Relaxed structures: R-3c Ti2O3(01-12) on P-62m TaN(10-11)

2 cells of Ti2O3(01-12) on 2 of TaN(10-11), with [2-1-10] along [1-210]; the film is strained by +2.0% and −1.8% in the plane and +0.2% along its normal. The learned potential PET-MAD placed the film on the substrate, for up to three pairs of terminations. DFT then relaxed up to 6 Å on each side of the interface, with the rest of the substrate held and the rest of the film rigid, and the same atoms of each slab alone.

The interface (30 N, 48 O, 30 Ta and 32 Ti atoms), relaxed in r2SCAN+rVV10:
140
Lattice="5.1927 0 0 0 10.7074 0 0 0 40.32" pbc="T T F"
N 0.972 4.712 7.018
N 3.568 10.066 7.018
Ta 0.039 3.071 7.616
Ta 2.635 8.425 7.616
N 0.6 1.016 7.803
N 3.196 6.369 7.803
Ta 2.591 0.841 7.897
Ta 5.188 6.194 7.897
Ta 2.62 4.362 8.273
Ta 0.024 9.716 8.273
N 3.585 2.397 8.818
N 0.989 7.751 8.818
N 1.011 3.247 9.391
N 3.607 8.601 9.391
Ta 5.19 1.418 9.921
Ta 2.594 6.772 9.921
N 3.156 4.728 10.32
Ta 5.182 4.753 10.312
N 0.559 10.082 10.32
Ta 2.585 10.106 10.312
Ta 2.6 2.679 10.719
Ta 0.004 8.033 10.719
N 3.611 0.853 11.28
N 1.015 6.206 11.28
N 1.013 1.682 11.813
N 3.61 7.036 11.813
Ta 2.596 5.2 12.363
Ta 0 10.553 12.363
Ta 0 3.152 12.769
N 3.153 3.152 12.769
N 0.557 8.506 12.769
Ta 2.596 8.506 12.769
Ta 2.597 1.097 13.18
Ta 5.185 6.469 13.169
N 1.016 4.636 13.705
N 3.615 9.98 13.735
N 3.604 5.455 14.229
N 1.024 0.092 14.273
Ta 2.59 3.617 14.786
Ta 5.19 8.991 14.841
Ta 0.02 1.579 15.229
N 3.175 1.558 15.194
N 0.539 6.941 15.202
Ta 2.577 6.94 15.187
Ta 5.18 4.878 15.577
Ta 2.605 10.227 15.661
N 1.04 3.073 16.135
N 3.603 8.399 16.187
N 3.585 3.882 16.662
N 1.002 9.276 16.737
Ta 2.649 2.021 17.22
Ta 5.165 7.329 17.265
Ta 2.489 5.388 17.504
N 0.505 5.346 17.573
N 3.248 10.694 17.711
Ta 0.093 0.079 17.819
Ta 0.009 3.322 17.981
Ta 2.59 8.607 18.07
N 3.453 6.778 18.501
N 1.235 1.622 18.651
Ti 2.717 0.334 19.738
O 4.343 3.763 19.932
O 3.563 9.081 19.919
O 4.665 0.667 20.062
Ti 0.339 8.492 20.145
Ti 3.536 5.685 20.233
O 0.084 6.542 20.162
Ti 0.762 2.572 20.405
O 1.79 4.375 21.066
O 1.524 9.785 21.083
O 2.407 1.715 21.177
O 2.435 6.992 21.232
Ti 3.382 3.301 21.697
Ti 0.492 0.509 21.808
Ti 0.817 5.902 21.78
Ti 3.292 8.629 21.783
O 4.234 5.095 22.242
O 5.062 2.405 22.27
O 5.071 7.824 22.293
O 4.048 10.373 22.39
O 1.466 0.62 23.63
O 2.5 3.308 23.582
O 1.526 6.007 23.641
O 2.424 8.681 23.626
Ti 0.723 2.465 24.086
Ti 3.296 5.126 24.065
Ti 0.66 7.849 24.072
Ti 3.245 10.507 24.108
O 4.261 1.379 24.791
O 4.913 4.044 24.793
O 4.26 6.721 24.795
O 4.878 9.4 24.835
Ti 0.685 0.296 25.484
Ti 3.265 2.973 25.481
Ti 0.685 5.65 25.484
Ti 3.265 8.326 25.481
O 1.492 2.125 25.947
O 1.492 7.479 25.947
O 2.46 4.804 25.951
O 2.46 10.158 25.951
O 5.056 0.255 27.322
O 4.085 2.933 27.323
O 5.056 5.609 27.322
O 4.085 8.287 27.323
Ti 0.667 2.087 27.786
Ti 3.28 4.763 27.788
Ti 0.667 7.44 27.786
Ti 3.28 10.116 27.788
O 2.288 1.02 28.501
O 1.66 3.698 28.497
O 2.288 6.373 28.501
O 1.66 9.052 28.497
Ti 3.299 2.61 29.167
Ti 0.649 5.287 29.165
Ti 3.299 7.963 29.167
Ti 0.649 10.64 29.165
O 5.053 1.762 29.676
O 4.09 4.436 29.675
O 5.053 7.116 29.676
O 4.09 9.79 29.675
O 2.448 2.524 30.992
O 1.501 5.2 30.992
O 2.448 7.878 30.992
O 1.501 10.554 30.992
Ti 0.672 1.655 31.546
Ti 0.672 7.009 31.546
Ti 3.275 4.336 31.55
Ti 3.275 9.69 31.55
O 4.282 0.565 32.327
O 4.862 3.244 32.325
O 4.282 5.919 32.327
O 4.862 8.597 32.325
Ti 3.1 2.123 32.781
Ti 0.853 4.797 32.786
Ti 3.1 7.477 32.781
Ti 0.853 10.151 32.786
O 1.54 1.144 33.319
O 2.413 3.822 33.328
O 1.54 6.498 33.319
O 2.413 9.176 33.328

The strained slab of R-3c Ti2O3(01-12) alone (48 O and 32 Ti atoms), relaxed in r2SCAN+rVV10:
80
Lattice="5.1927 0 0 0 10.7074 0 0 0 26.88" pbc="T T F"
O 4.983 1.053 6.753
O 4.125 3.73 6.756
O 4.984 6.407 6.755
O 4.126 9.084 6.757
Ti 3.416 0.103 7.29
Ti 0.502 2.778 7.288
Ti 3.415 5.456 7.289
Ti 0.502 8.133 7.289
O 2.27 1.685 7.764
O 1.647 4.362 7.765
O 2.27 7.038 7.765
O 1.647 9.715 7.764
Ti 0.671 0.599 8.532
Ti 3.245 3.276 8.532
Ti 0.671 5.952 8.531
Ti 3.245 8.629 8.531
O 5.014 2.39 9.085
O 4.095 5.067 9.085
O 5.015 7.744 9.085
O 4.095 10.42 9.085
O 1.486 0.566 10.411
O 2.43 3.244 10.411
O 1.485 5.92 10.411
O 2.43 8.597 10.41
Ti 0.681 2.389 10.909
Ti 3.235 5.067 10.91
Ti 0.681 7.744 10.909
Ti 3.235 10.421 10.91
O 4.239 1.305 11.596
O 4.87 3.982 11.597
O 4.239 6.658 11.596
O 4.87 9.335 11.597
Ti 0.668 0.228 12.285
Ti 3.248 2.905 12.283
Ti 0.668 5.582 12.285
Ti 3.248 8.259 12.283
O 1.475 2.057 12.749
O 1.475 7.411 12.749
O 2.443 4.737 12.752
O 2.443 10.09 12.752
O 5.039 0.187 14.124
O 4.068 2.865 14.125
O 5.039 5.541 14.124
O 4.068 8.219 14.125
Ti 0.65 2.019 14.588
Ti 3.264 4.695 14.59
Ti 0.65 7.372 14.588
Ti 3.264 10.049 14.59
O 2.271 0.952 15.303
O 1.643 3.63 15.299
O 2.271 6.306 15.303
O 1.643 8.984 15.299
Ti 3.283 2.542 15.969
Ti 0.633 5.219 15.967
Ti 3.283 7.896 15.969
Ti 0.633 10.573 15.967
O 5.036 1.694 16.478
O 4.073 4.368 16.477
O 5.036 7.048 16.478
O 4.073 9.722 16.477
O 2.431 2.456 17.794
O 1.484 5.132 17.794
O 2.431 7.81 17.794
O 1.484 10.486 17.794
Ti 0.655 1.588 18.348
Ti 0.655 6.941 18.348
Ti 3.259 4.268 18.352
Ti 3.259 9.622 18.352
O 4.265 0.498 19.128
O 4.845 3.176 19.127
O 4.265 5.851 19.128
O 4.845 8.53 19.127
Ti 3.083 2.055 19.583
Ti 0.837 4.729 19.588
Ti 3.083 7.409 19.583
Ti 0.837 10.083 19.588
O 1.524 1.077 20.121
O 2.397 3.755 20.13
O 1.524 6.43 20.121
O 2.397 9.109 20.13
